Relaxed structures from a DFT study of the step O-H* + SiH2I2 → O-SiH2I* + HI on amorphous SiO2 with 4.1 OH per nm²

They can include metastable forms, forms that only their symmetry keeps from distorting, and reference structures, such as a clean host or a free molecule. Many lattices were held, and may come from another functional. Learned potentials proposed many of the starting structures, and made any amorphous part.

A slab (13 H, 1 I, 60 O and 30 Si atoms), relaxed in r2SCAN+rVV10 with the first 34 atoms held:
104
Lattice="12.0481 0 0 -0.1842 12.0409 0 0 0 22" pbc="T T F"
H 6.495 8.504 4.75
H 5.891 4.253 4.939
H 1.397 2.37 4.971
H 11.44 11.547 4.986
O 0.269 11.59 5.368
O 0.771 2.226 5.683
O 8.161 3.645 5.842
H 10.634 4.226 5.962
Si 6.606 3.958 6.186
Si 6.571 8.685 6.199
Si 0.771 0.764 6.404
O 7.192 10.182 6.494
H 2.94 4.14 6.634
Si 9.444 3.98 6.777
O 7.549 7.546 6.842
O 5.076 8.57 6.836
O 5.941 2.668 6.898
O 2.237 0.405 6.96
O 6.488 5.182 7.231
O 9.145 0.083 7.454
O 11.695 0.874 7.534
O 9.067 5.368 7.56
O 3.884 10.753 7.625
O 9.703 2.679 7.701
Si 7.654 6.183 7.718
Si 7.948 10.878 7.75
Si 3.326 0.06 8.096
Si 10.2 1.178 8.051
Si 4.285 9.267 8.062
O 8.806 9.659 8.397
O 2.968 8.441 8.585
O 6.863 11.426 8.851
O 5.329 9.28 9.312
O 2.308 11.819 9.435
Si 3.011 4.293 8.078
O 3.002 5.89 8.209
O 4.472 1.164 8.412
Si 5.365 2.517 8.42
O 4.38 3.748 8.741
O 1.799 3.586 8.894
O 7.323 6.421 9.286
Si 2.85 7.02 9.321
O 6.531 2.629 9.557
O 10.356 1.096 9.653
O 1.404 6.798 10.028
Si 9.197 9.475 9.966
O 10.685 10.002 10.248
O 11.732 3.28 10.314
O 4.136 7.024 10.325
Si 1.302 3.311 10.415
O 9.045 3.183 10.527
O 9.005 7.962 10.465
Si 7.107 11.492 10.455
Si 10.453 2.364 10.667
Si 7.658 7.084 10.717
Si 4.961 8.399 10.66
O 7.966 0.865 10.782
Si 7.609 2.438 10.758
Si 2.015 0.282 10.892
O 8.182 10.365 10.857
O 1.956 1.915 10.958
O 0.337 11.788 11.137
O 6.409 8 11.241
O 1.713 4.577 11.378
Si 1.185 6.121 11.492
O 5.862 11.325 11.475
O 3.964 9.255 11.595
Si 11.432 10.57 11.562
O 7.944 6.049 11.918
O 2.766 11.625 12.022
O 11.724 6.13 12.101
O 0.232 9.309 12.111
O 10.721 1.821 12.16
O 7.126 2.767 12.267
O 1.975 7.169 12.467
O 10.375 11.216 12.639
Si 3.372 10.274 12.705
Si 1.176 8.447 13.119
Si 5.949 11.284 13.129
Si 10.276 0.688 13.216
H 8.016 10.427 13.265
O 8.727 0.935 13.55
Si 8.245 6.458 13.478
O 9.712 7.183 13.5
Si 7.369 1.861 13.622
Si 11.202 6.593 13.593
O 2.283 9.497 13.633
O 7.13 10.271 13.614
O 6.21 0.739 13.694
O 4.572 10.675 13.689
H 7.035 8.337 13.887
O 7.116 7.397 14.116
O 0.157 7.751 14.175
O 8.36 5.105 14.375
O 11.132 0.869 14.573
I 1.806 2.866 14.615
O 11.112 5.311 14.593
H 11.851 4.689 14.668
H 9.27 4.931 14.674
H 7.545 3.709 14.814
O 7.307 2.766 14.931
H 1.147 11.76 14.943
Si 0.519 0.892 15.322
H 0.299 0.999 16.773

A slab (13 H, 1 I, 60 O and 30 Si atoms), relaxed in rev-vdW-DF2 with the first 34 atoms held:
104
Lattice="12.0481 0 0 -0.1842 12.0409 0 0 0 22" pbc="T T F"
H 6.495 8.504 4.75
H 5.891 4.253 4.939
H 1.397 2.37 4.971
H 11.44 11.547 4.986
O 0.269 11.59 5.368
O 0.771 2.226 5.683
O 8.161 3.645 5.842
H 10.634 4.226 5.962
Si 6.606 3.958 6.186
Si 6.571 8.685 6.199
Si 0.771 0.764 6.404
O 7.192 10.182 6.494
H 2.94 4.14 6.634
Si 9.444 3.98 6.777
O 7.549 7.546 6.842
O 5.076 8.57 6.836
O 5.941 2.668 6.898
O 2.237 0.405 6.96
O 6.488 5.182 7.231
O 9.145 0.083 7.454
O 11.695 0.874 7.534
O 9.067 5.368 7.56
O 3.884 10.753 7.625
O 9.703 2.679 7.701
Si 7.654 6.183 7.718
Si 7.948 10.878 7.75
Si 3.326 0.06 8.096
Si 10.2 1.178 8.051
Si 4.285 9.267 8.062
O 8.806 9.659 8.397
O 2.968 8.441 8.585
O 6.863 11.426 8.851
O 5.329 9.28 9.312
O 2.308 11.819 9.435
Si 2.995 4.29 8.08
O 2.939 5.897 8.198
O 4.477 1.168 8.432
Si 5.366 2.533 8.436
O 4.382 3.778 8.764
O 1.784 3.552 8.892
O 7.315 6.404 9.302
Si 2.828 7.02 9.337
O 6.535 2.648 9.58
O 10.356 1.095 9.669
Si 9.212 9.463 9.973
O 1.376 6.826 10.07
O 11.731 3.301 10.344
O 4.139 6.995 10.329
O 10.708 10.002 10.255
Si 1.312 3.308 10.438
O 9.035 7.936 10.476
Si 7.107 11.486 10.471
O 9.042 3.207 10.57
Si 10.452 2.367 10.698
Si 7.669 7.065 10.741
Si 4.961 8.386 10.669
O 7.968 0.866 10.824
Si 7.6 2.45 10.803
Si 2.038 0.276 10.916
O 8.189 10.351 10.878
O 1.985 1.918 11
O 0.35 11.787 11.187
O 6.417 8 11.267
O 1.743 4.58 11.402
Si 1.183 6.122 11.539
O 5.858 11.307 11.505
O 3.943 9.23 11.613
Si 11.433 10.561 11.602
O 7.946 6.029 11.962
O 2.805 11.63 12.056
O 10.739 1.827 12.202
O 11.713 6.111 12.162
O 0.22 9.28 12.16
O 7.099 2.782 12.318
O 1.989 7.153 12.535
Si 3.385 10.258 12.747
O 10.361 11.206 12.686
Si 1.176 8.436 13.189
Si 5.974 11.263 13.172
Si 10.284 0.694 13.273
H 8.067 10.409 13.279
Si 8.224 6.455 13.539
O 8.729 0.957 13.621
O 9.699 7.195 13.571
Si 7.349 1.874 13.688
Si 11.192 6.58 13.667
O 2.28 9.508 13.7
O 7.179 10.256 13.655
O 4.602 10.621 13.744
O 6.196 0.727 13.75
H 7.028 8.354 13.95
O 7.074 7.397 14.167
O 0.159 7.738 14.264
O 8.346 5.097 14.452
O 11.156 0.871 14.634
I 1.837 2.908 14.655
H 11.835 4.649 14.734
H 9.273 4.927 14.743
O 11.089 5.284 14.671
H 7.52 3.727 14.897
O 7.25 2.778 15.009
H 1.204 11.773 14.992
Si 0.564 0.908 15.379
H 0.34 1.021 16.839

A slab (13 H, 1 I, 60 O and 30 Si atoms), relaxed in PBEsol with the first 34 atoms held:
104
Lattice="12.0481 0 0 -0.1842 12.0409 0 0 0 22" pbc="T T F"
H 6.495 8.504 4.75
H 5.891 4.253 4.939
H 1.397 2.37 4.971
H 11.44 11.547 4.986
O 0.269 11.59 5.368
O 0.771 2.226 5.683
O 8.161 3.645 5.842
H 10.634 4.226 5.962
Si 6.606 3.958 6.186
Si 6.571 8.685 6.199
Si 0.771 0.764 6.404
O 7.192 10.182 6.494
H 2.94 4.14 6.634
Si 9.444 3.98 6.777
O 7.549 7.546 6.842
O 5.076 8.57 6.836
O 5.941 2.668 6.898
O 2.237 0.405 6.96
O 6.488 5.182 7.231
O 9.145 0.083 7.454
O 11.695 0.874 7.534
O 9.067 5.368 7.56
O 3.884 10.753 7.625
O 9.703 2.679 7.701
Si 7.654 6.183 7.718
Si 7.948 10.878 7.75
Si 3.326 0.06 8.096
Si 10.2 1.178 8.051
Si 4.285 9.267 8.062
O 8.806 9.659 8.397
O 2.968 8.441 8.585
O 6.863 11.426 8.851
O 5.329 9.28 9.312
O 2.308 11.819 9.435
Si 3.005 4.291 8.091
O 2.964 5.897 8.206
O 4.474 1.168 8.414
Si 5.367 2.527 8.43
O 4.39 3.771 8.764
O 1.796 3.569 8.914
O 7.323 6.402 9.299
Si 2.837 7.021 9.342
O 6.535 2.625 9.572
O 10.37 1.092 9.662
Si 9.202 9.465 9.972
O 1.39 6.809 10.071
O 11.733 3.3 10.345
O 4.136 7.007 10.341
O 10.698 9.992 10.259
Si 1.31 3.311 10.449
O 9.028 7.939 10.465
Si 7.112 11.485 10.468
O 9.049 3.196 10.553
Si 10.458 2.361 10.688
Si 7.666 7.073 10.734
Si 4.961 8.393 10.666
O 7.998 0.855 10.794
Si 7.614 2.43 10.78
Si 2.028 0.276 10.909
O 8.179 10.342 10.882
O 1.967 1.914 11.004
O 0.348 11.774 11.164
O 6.414 7.998 11.255
O 1.736 4.573 11.422
Si 1.199 6.121 11.546
O 5.868 11.341 11.51
O 3.967 9.247 11.62
Si 11.437 10.551 11.592
O 7.95 6.052 11.961
O 2.795 11.633 12.044
O 0.23 9.278 12.145
O 10.743 1.817 12.188
O 11.735 6.116 12.174
O 7.111 2.759 12.289
O 2.008 7.161 12.526
Si 3.388 10.274 12.738
O 10.378 11.196 12.681
Si 1.19 8.441 13.171
Si 5.969 11.291 13.173
Si 10.295 0.681 13.251
H 8.047 10.444 13.302
Si 8.242 6.503 13.525
O 9.72 7.234 13.538
O 8.736 0.919 13.585
Si 7.384 1.872 13.662
Si 11.203 6.609 13.661
O 2.288 9.515 13.684
O 7.154 10.263 13.654
O 4.589 10.667 13.74
O 6.215 0.746 13.772
H 7.068 8.425 13.922
O 7.113 7.465 14.146
O 0.18 7.753 14.257
O 8.37 5.157 14.452
O 11.152 0.865 14.614
H 9.314 5.016 14.731
O 11.056 5.339 14.687
H 7.628 3.771 14.802
H 11.797 4.699 14.804
I 1.69 3.047 14.934
O 7.357 2.818 14.951
H 1.194 11.921 15.296
Si 0.438 1.012 15.533
H 0.025 1.154 16.955
